Relaxed structures: P63/mmc RhTe(10-11) on Pnma SrZnO2(001)

3 cells of RhTe(10-11) on 4 of SrZnO2(001), with [01-1-1] along [1-20]; the film is strained by +0.0% and −3.6% in the plane and +2.7% along its normal. The learned potential PET-MAD placed the film on the substrate, for up to three pairs of terminations. DFT then relaxed up to 6 Å on each side of the interface, with the rest of the substrate held and the rest of the film rigid, and the same atoms of each slab alone.

The interface (64 O, 24 Rh, 32 Sr, 24 Te and 32 Zn atoms), relaxed in r2SCAN+rVV10:
176
Lattice="6.6658 5.7911 0 -6.6658 5.7911 0 0 0 48" pbc="T T F"
O -4.165 4.408 7.292
O -0.833 4.408 7.292
O 2.5 4.408 7.292
O -0.833 10.199 7.292
Zn -2.499 3.937 7.99
Zn 0.834 3.937 7.99
Zn 4.167 3.937 7.99
Zn 0.834 9.729 7.99
Sr -0.833 0.884 8.245
Sr -4.166 6.675 8.245
Sr -0.833 6.675 8.245
Sr 2.5 6.675 8.245
O -2.501 2.442 9.291
O 0.832 2.442 9.291
O -2.501 8.233 9.291
O 0.832 8.233 9.291
O -5.834 5.423 9.615
O -2.501 5.423 9.615
O 0.832 5.423 9.615
O 4.164 5.423 9.615
Sr -4.166 3.903 10.729
Sr -0.833 3.903 10.729
Sr 2.5 3.903 10.729
Sr -0.833 9.694 10.729
Zn 0.834 1.105 10.852
Zn -2.499 6.896 10.852
Zn 0.834 6.896 10.852
Zn 4.167 6.896 10.852
O -0.832 1.493 11.829
O -4.165 7.284 11.829
O -0.832 7.284 11.829
O 2.501 7.284 11.829
O -2.5 4.286 12.716
O 0.833 4.286 12.716
O 4.166 4.286 12.716
O 0.833 10.077 12.716
Sr 0.833 1.783 13.747
Zn -4.166 4.606 13.733
Zn -0.833 4.606 13.733
Zn 2.5 4.606 13.733
Sr -2.5 7.574 13.747
Sr 0.833 7.574 13.747
Sr 4.166 7.574 13.747
Zn -0.833 10.398 13.733
O -4.166 6.081 15.002
O -0.833 6.081 15.002
O 2.5 6.081 15.002
O 5.833 6.081 15.002
O -0.833 3.185 15.175
O 2.5 3.185 15.175
O -0.833 8.976 15.175
O 2.5 8.976 15.175
Zn -0.833 1.711 16.445
Sr -2.5 4.679 16.43
Sr 0.833 4.679 16.43
Sr 4.166 4.679 16.43
Zn -4.166 7.502 16.445
Zn -0.833 7.502 16.445
Zn 2.5 7.502 16.445
Sr 0.833 10.47 16.43
O 0.833 1.391 17.462
O -2.5 7.182 17.462
O 0.833 7.182 17.462
O 4.166 7.182 17.462
O -4.166 4.4 18.375
O -0.833 4.4 18.375
O 2.5 4.4 18.375
O -0.833 10.191 18.375
Sr -0.833 1.112 19.406
Zn -2.5 4.08 19.392
Zn 0.833 4.08 19.392
Zn 4.166 4.08 19.392
Sr -4.166 6.903 19.406
Sr -0.833 6.903 19.406
Sr 2.5 6.903 19.406
Zn 0.833 9.871 19.392
O -2.5 2.606 20.662
O 0.833 2.606 20.662
O -2.5 8.397 20.662
O 0.833 8.397 20.662
O -5.833 5.501 20.834
O -2.5 5.501 20.834
O 0.833 5.501 20.834
O 4.166 5.501 20.834
Zn 0.833 1.185 22.104
Sr -4.166 4.008 22.089
Sr -0.833 4.008 22.089
Sr 2.5 4.008 22.089
Zn -2.5 6.976 22.104
Zn 0.833 6.976 22.104
Zn 4.166 6.976 22.104
Sr -0.833 9.799 22.089
O -0.833 1.505 23.121
O -4.166 7.296 23.121
O -0.833 7.296 23.121
O 2.5 7.296 23.121
O 0.828 4.279 23.998
O 4.148 4.324 24.049
O 0.821 10.098 23.976
O -2.499 4.287 24.055
Zn -0.803 4.64 25.02
Zn -4.209 4.685 24.992
Zn 2.452 4.701 25.017
Zn -0.81 10.521 24.992
Sr 0.802 1.865 25.076
Sr -2.535 7.66 25.055
Sr 0.843 7.66 25.061
Sr 4.161 7.652 25.102
O -4.254 6.146 26.244
O -0.81 6.142 26.211
O 2.483 6.162 26.292
O 5.85 6.165 26.306
O -0.822 9.122 26.445
O 2.436 3.313 26.526
O 2.488 9.079 26.482
O -0.798 3.284 26.594
Sr -2.515 4.829 27.528
Sr 4.168 4.802 27.534
Zn -0.876 7.605 27.624
Sr 0.855 4.875 27.792
Zn -4.331 7.611 27.768
Sr 0.853 10.522 27.775
Zn -0.811 1.79 27.914
Zn 2.503 7.668 27.869
O -2.572 7.136 28.319
O 0.75 7.301 28.508
O 4.135 7.123 28.69
O 0.839 1.279 28.777
Rh -2.953 3.256 30.021
Rh 3.56 5.447 30.308
Rh -2.599 7.804 30.282
Te -0.168 7.603 30.753
Te -0.516 3.479 30.857
Te 6.006 5.353 30.968
Rh 1.231 1.386 31.177
Te -3.344 5.455 31.225
Rh 1.058 5.509 31.501
Rh 1.316 9.556 31.487
Te 2.791 3.558 31.749
Te 2.862 7.389 31.833
Rh -1.33 9.119 32.624
Rh -1.293 1.579 32.732
Rh -1.346 5.164 32.872
Te 1.192 1.471 33.92
Te 1.066 5.377 34.141
Te 1.15 9.28 34.104
Rh 2.975 3.47 34.421
Te 4.841 5.357 34.489
Te -1.85 7.267 34.456
Rh 3.007 7.262 34.535
Rh -3.646 5.351 34.597
Te -1.918 3.409 34.672
Rh 0.433 3.44 35.828
Rh 0.432 7.3 35.828
Rh 0.433 11.161 35.828
Te 2.947 3.441 37.24
Te -3.719 5.371 37.24
Te 2.947 7.301 37.24
Te -0.02 1.51 37.513
Te -0.02 5.371 37.513
Te -0.02 9.232 37.513
Rh -1.792 3.445 37.865
Rh 4.874 5.375 37.865
Rh -1.792 7.305 37.865
Rh 2.139 5.367 38.99
Rh -4.527 7.298 38.99
Rh 2.139 9.228 38.99
Rh -0.561 1.51 39.988
Rh -0.561 5.371 39.988
Rh -0.561 9.232 39.988
Te -2.271 3.439 40.467
Te 4.395 5.369 40.467
Te -2.271 7.3 40.467
Te 1.192 3.439 40.696
Te -5.474 5.369 40.696
Te 1.192 7.299 40.696

The strained slab of P63/mmc RhTe(10-11) alone (24 Rh and 24 Te atoms), relaxed in r2SCAN+rVV10:
48
Lattice="6.6658 5.7911 0 -6.6658 5.7911 0 0 0 24" pbc="T T F"
Te -0.192 3.555 6.733
Te -0.191 7.417 6.732
Te -0.186 11.277 6.726
Rh -2.569 3.557 7.492
Rh 4.105 5.486 7.493
Rh -2.568 7.414 7.494
Rh 1.065 1.626 8.026
Rh 1.064 5.486 8.026
Rh 1.064 9.346 8.026
Te 2.8 3.556 8.386
Te -3.869 5.485 8.392
Te 2.8 7.416 8.386
Rh -1.422 1.625 9.364
Rh -1.419 5.485 9.365
Rh -1.423 9.347 9.364
Te 0.995 1.625 10.637
Te 0.997 5.486 10.638
Te 0.995 9.346 10.638
Te -1.901 3.555 11.078
Rh 2.928 3.557 11.124
Rh -3.738 5.486 11.124
Te 4.765 5.486 11.078
Te -1.901 7.416 11.078
Rh 2.928 7.415 11.124
Rh 0.382 3.555 12.412
Rh -6.284 5.485 12.412
Rh 0.382 7.416 12.412
Te 2.897 3.556 13.824
Te -3.769 5.486 13.824
Te 2.897 7.417 13.824
Te -0.071 1.626 14.097
Te -0.071 5.486 14.097
Te -0.071 9.347 14.097
Rh -1.843 3.56 14.449
Rh 4.823 5.49 14.449
Rh -1.843 7.421 14.449
Rh 2.088 5.483 15.574
Rh -4.577 7.413 15.574
Rh 2.088 9.344 15.574
Rh -0.612 1.625 16.572
Rh -0.611 5.486 16.572
Rh -0.611 9.347 16.572
Te -2.321 3.554 17.051
Te 4.345 5.485 17.051
Te -2.321 7.415 17.051
Te 1.142 3.554 17.28
Te -5.524 5.484 17.28
Te 1.142 7.415 17.28

The interface (64 O, 24 Rh, 32 Sr, 24 Te and 32 Zn atoms), relaxed in r2SCAN+rVV10:
176
Lattice="6.6658 5.7911 0 -6.6658 5.7911 0 0 0 48" pbc="T T F"
O -4.165 4.408 7.155
O -0.833 4.408 7.155
O 2.5 4.408 7.155
O -0.833 10.199 7.155
Zn -2.499 3.937 7.853
Zn 0.834 3.937 7.853
Zn 4.167 3.937 7.853
Zn 0.834 9.729 7.853
Sr -0.833 0.884 8.108
Sr -4.166 6.675 8.108
Sr -0.833 6.675 8.108
Sr 2.5 6.675 8.108
O -2.501 2.442 9.154
O 0.832 2.442 9.154
O -2.501 8.233 9.154
O 0.832 8.233 9.154
O -5.834 5.423 9.478
O -2.501 5.423 9.478
O 0.832 5.423 9.478
O 4.164 5.423 9.478
Sr -4.166 3.903 10.592
Sr -0.833 3.903 10.592
Sr 2.5 3.903 10.592
Sr -0.833 9.694 10.592
Zn 0.834 1.105 10.715
Zn -2.499 6.896 10.715
Zn 0.834 6.896 10.715
Zn 4.167 6.896 10.715
O -0.832 1.493 11.691
O -4.165 7.284 11.691
O -0.832 7.284 11.691
O 2.501 7.284 11.691
O -2.5 4.286 12.579
O 0.833 4.286 12.579
O 4.166 4.286 12.579
O 0.833 10.077 12.579
Sr 0.833 1.783 13.61
Zn -4.166 4.606 13.596
Zn -0.833 4.606 13.596
Zn 2.5 4.606 13.596
Sr -2.5 7.574 13.61
Sr 0.833 7.574 13.61
Sr 4.166 7.574 13.61
Zn -0.833 10.398 13.596
O -4.166 6.081 14.866
O -0.833 6.081 14.866
O 2.5 6.081 14.866
O 5.833 6.081 14.866
O -0.833 3.185 15.038
O 2.5 3.185 15.038
O -0.833 8.976 15.038
O 2.5 8.976 15.038
Zn -0.833 1.711 16.307
Sr -2.5 4.679 16.293
Sr 0.833 4.679 16.293
Sr 4.166 4.679 16.293
Zn -4.166 7.502 16.307
Zn -0.833 7.502 16.307
Zn 2.5 7.502 16.307
Sr 0.833 10.47 16.293
O 0.833 1.391 17.325
O -2.5 7.182 17.325
O 0.833 7.182 17.325
O 4.166 7.182 17.325
O -4.166 4.4 18.238
O -0.833 4.4 18.238
O 2.5 4.4 18.238
O -0.833 10.191 18.238
Sr -0.833 1.112 19.269
Zn -2.5 4.08 19.255
Zn 0.833 4.08 19.255
Zn 4.166 4.08 19.255
Sr -4.166 6.903 19.269
Sr -0.833 6.903 19.269
Sr 2.5 6.903 19.269
Zn 0.833 9.871 19.255
O -2.5 2.606 20.524
O 0.833 2.606 20.524
O -2.5 8.397 20.524
O 0.833 8.397 20.524
O -5.833 5.501 20.697
O -2.5 5.501 20.697
O 0.833 5.501 20.697
O 4.166 5.501 20.697
Zn 0.833 1.185 21.966
Sr -4.166 4.008 21.952
Sr -0.833 4.008 21.952
Sr 2.5 4.008 21.952
Zn -2.5 6.976 21.966
Zn 0.833 6.976 21.966
Zn 4.166 6.976 21.966
Sr -0.833 9.799 21.952
O -0.833 1.505 22.984
O -4.166 7.296 22.984
O -0.833 7.296 22.984
O 2.5 7.296 22.984
O 4.179 4.31 23.841
O -2.52 4.29 23.868
O 0.794 4.318 23.9
O 0.867 10.101 23.893
Zn 2.51 4.694 24.82
Zn -0.822 10.468 24.847
Zn -4.149 4.661 24.908
Zn -0.886 4.686 24.873
Sr 4.156 7.63 24.915
Sr -2.495 7.657 24.909
Sr 0.826 1.852 24.966
Sr 0.832 7.639 24.963
O 2.514 6.131 26.098
O 5.812 6.133 26.109
O 2.494 3.284 26.249
O -4.081 6.13 26.197
O -0.935 6.132 26.174
O -0.757 9.086 26.313
O -0.948 3.289 26.385
O 2.529 9.078 26.453
Sr 0.817 4.732 27.441
Sr 4.174 4.652 27.504
Sr 0.832 10.687 27.529
Zn -0.935 1.755 27.639
Sr -2.51 4.768 27.559
Zn -4.129 7.666 27.638
Zn 2.502 7.497 27.657
Zn -0.785 7.638 27.664
O 0.812 1.533 28.249
O 0.813 6.981 28.347
O 4.159 6.912 28.52
O -2.459 8.034 28.511
Te 2.297 4.517 30.445
Te -4.201 6.294 30.487
Te 2.413 8.54 30.483
Rh 4.176 6.521 30.706
Rh -2.479 8.341 30.718
Te -0.73 10.323 30.656
Te -0.664 2.602 30.812
Te -0.682 6.439 30.875
Rh -2.373 4.501 31.219
Rh 1.628 2.531 32.189
Rh -5.158 4.532 32.221
Rh 1.632 6.503 32.191
Te 4.099 6.476 33.3
Te -2.566 8.36 33.308
Rh -0.942 2.795 33.516
Te -2.919 4.524 33.644
Rh -0.937 6.253 33.556
Rh -0.852 10.314 33.728
Te 1.068 4.519 33.902
Te -5.752 6.522 33.964
Te 0.927 8.322 33.961
Rh 3.405 4.528 35.185
Rh -3.308 6.548 35.174
Rh 3.373 8.29 35.174
Te -0.898 2.593 36.433
Te -0.898 6.454 36.433
Te -0.898 10.315 36.433
Rh 0.934 4.523 36.712
Rh -5.732 6.453 36.712
Rh 0.934 8.384 36.712
Te 2.795 2.594 36.937
Te -3.871 4.524 36.937
Te 2.795 6.455 36.937
Rh -1.505 4.52 38.241
Rh 5.161 6.45 38.241
Rh -1.505 8.381 38.241
Te 0.938 4.52 39.419
Te -5.728 6.451 39.419
Te 0.938 8.381 39.419
Rh 2.751 2.587 39.586
Rh -3.915 4.518 39.586
Rh 2.751 6.448 39.586
Te -2.204 2.588 40.142
Te 4.462 4.519 40.142
Te -2.204 6.449 40.142
Rh 0.225 2.591 40.838
Rh 0.225 6.452 40.838
Rh 0.225 10.312 40.838

The strained slab of P63/mmc RhTe(10-11) alone (24 Rh and 24 Te atoms), relaxed in r2SCAN+rVV10:
48
Lattice="6.6658 5.7911 0 -6.6658 5.7911 0 0 0 24" pbc="T T F"
Te 2.436 4.524 6.769
Te -4.23 6.454 6.769
Te 2.436 8.384 6.769
Te -0.756 2.594 7.004
Te -0.756 6.455 7.004
Te -0.756 10.316 7.004
Rh -2.498 4.525 7.454
Rh 4.168 6.455 7.454
Rh -2.498 8.385 7.454
Rh 1.522 2.593 8.504
Rh -5.144 4.523 8.504
Rh 1.522 6.454 8.505
Rh -1.118 2.594 9.646
Rh -1.118 6.455 9.646
Rh -1.118 10.315 9.646
Te -2.923 4.524 9.929
Te 3.743 6.454 9.929
Te -2.923 8.384 9.929
Te 0.741 0.663 10.244
Te 0.741 4.524 10.244
Te 0.741 8.384 10.244
Rh 3.398 4.524 11.671
Rh -3.268 6.454 11.671
Rh 3.398 8.384 11.671
Te -0.94 2.593 12.867
Te -0.94 6.453 12.867
Te -0.94 10.314 12.867
Rh 0.892 4.522 13.147
Rh -5.774 6.453 13.147
Rh 0.892 8.383 13.147
Te 2.753 2.593 13.372
Te -3.913 4.524 13.372
Te 2.753 6.454 13.372
Rh -1.546 4.52 14.676
Rh 5.119 6.45 14.676
Rh -1.547 8.38 14.676
Te 0.896 4.52 15.853
Te -5.769 6.45 15.853
Te 0.896 8.381 15.853
Rh 2.709 2.587 16.02
Rh -3.957 4.517 16.02
Rh 2.709 6.447 16.02
Te -2.245 2.588 16.576
Te 4.42 4.518 16.576
Te -2.245 6.448 16.576
Rh 0.183 2.591 17.273
Rh 0.183 6.451 17.273
Rh 0.183 10.312 17.273
